Relaxed structures from a DFT study of the aqueous cleavage of the Ti-O bond of Ti(OH)3-OTi(OH)3 (a cluster model of TiO2) by HBr; 3 further explicit waters, its parts already together

They can include metastable forms and fragments. Learned potentials proposed many of the starting structures.

The reactants' complex (1 Br, 13 H, 10 O and 2 Ti atoms, singlet), relaxed in B3LYP-D4 in a continuum of water:
26
pbc="F F F"
O -2.218 -0.027 -2.683
Ti -1.57 0.373 -1.042
O -2.897 0.677 0.191
O -0.546 1.878 -1.21
O -0.525 -0.93 -0.354
Ti 0.991 -1.304 0.588
O 1.965 0.042 1.254
O 1.976 -1.318 -1.272
O 1.716 -2.919 0.988
Br 0.801 3.058 1.536
O -0.265 -1.403 2.271
O -1.531 0.852 2.597
O 1.734 0.967 -2.521
H -2.332 -0.912 -3.066
H -3.796 0.986 -0.007
H -0.167 2.313 -0.404
H 1.651 0.984 1.321
H 1.9 -0.457 -1.801
H 1.353 -3.776 0.705
H 2.918 -1.552 -1.247
H -0.769 -0.538 2.446
H 0.164 -1.656 3.105
H -0.876 1.549 2.372
H -2.147 0.847 1.828
H 0.927 1.372 -2.123
H 1.541 0.893 -3.469

The products' complex (1 Br, 13 H, 10 O and 2 Ti atoms, singlet), relaxed in B3LYP-D4 in a continuum of water:
26
pbc="F F F"
O 1.098 -1.959 0.377
Ti 2.17 -0.596 -0.066
O 1.723 0.822 1.088
O 3.926 -1.049 0.107
O 1.927 -0.033 -1.75
Ti -1.562 1.199 -1.238
O -1.846 -0.054 0.406
O -2.679 2.393 -1.349
O -0.172 1.419 -2.478
Br -2.723 -0.69 -2.581
O -1.475 -2.677 -0.172
O -0.469 0.191 2.655
O -0.349 2.24 0.164
H 0.196 -2.258 0.106
H 2.419 1.411 1.423
H 4.24 -1.748 0.704
H -1.82 -1.034 0.258
H 0.401 0.432 2.262
H -0.04 2.229 -2.993
H -1.824 -2.719 -1.08
H 1.165 0.529 -2.079
H -1.871 -3.423 0.305
H -0.716 0.946 3.21
H -0.812 2.572 0.95
H -1.361 0.105 1.27
H 0.454 1.75 0.502

An intermediate (1 Br, 13 H, 10 O and 2 Ti atoms, singlet), relaxed in B3LYP-D4 in a continuum of water:
26
pbc="F F F"
O -1.198 -1.61 -1.887
Ti -1.215 -1.215 -0.103
O -2.783 0.226 -0.649
O 0.155 -2.302 0.499
O -0.317 0.413 0.382
Ti 0.352 1.998 -0.729
O 0.769 3.08 0.428
O 1.975 0.636 -0.983
O -1.429 2.363 -1.282
Br 1.402 3.02 -2.872
O 0.922 0.381 2.712
O -2.524 -2.024 0.892
O 2.487 -1.069 0.979
H -0.581 -2.283 -2.218
H -2.373 1.096 -0.949
H 0.018 -3.224 0.772
H 1.692 -0.089 2.322
H 2.781 0.935 -1.432
H -1.851 3.193 -1.011
H 3.282 -1.623 0.969
H -3.398 -0.05 -1.346
H 1.248 1.268 2.93
H -3.465 -1.882 0.701
H 2.242 0.007 -0.251
H 0.093 0.428 1.303
H 1.714 -1.672 0.821
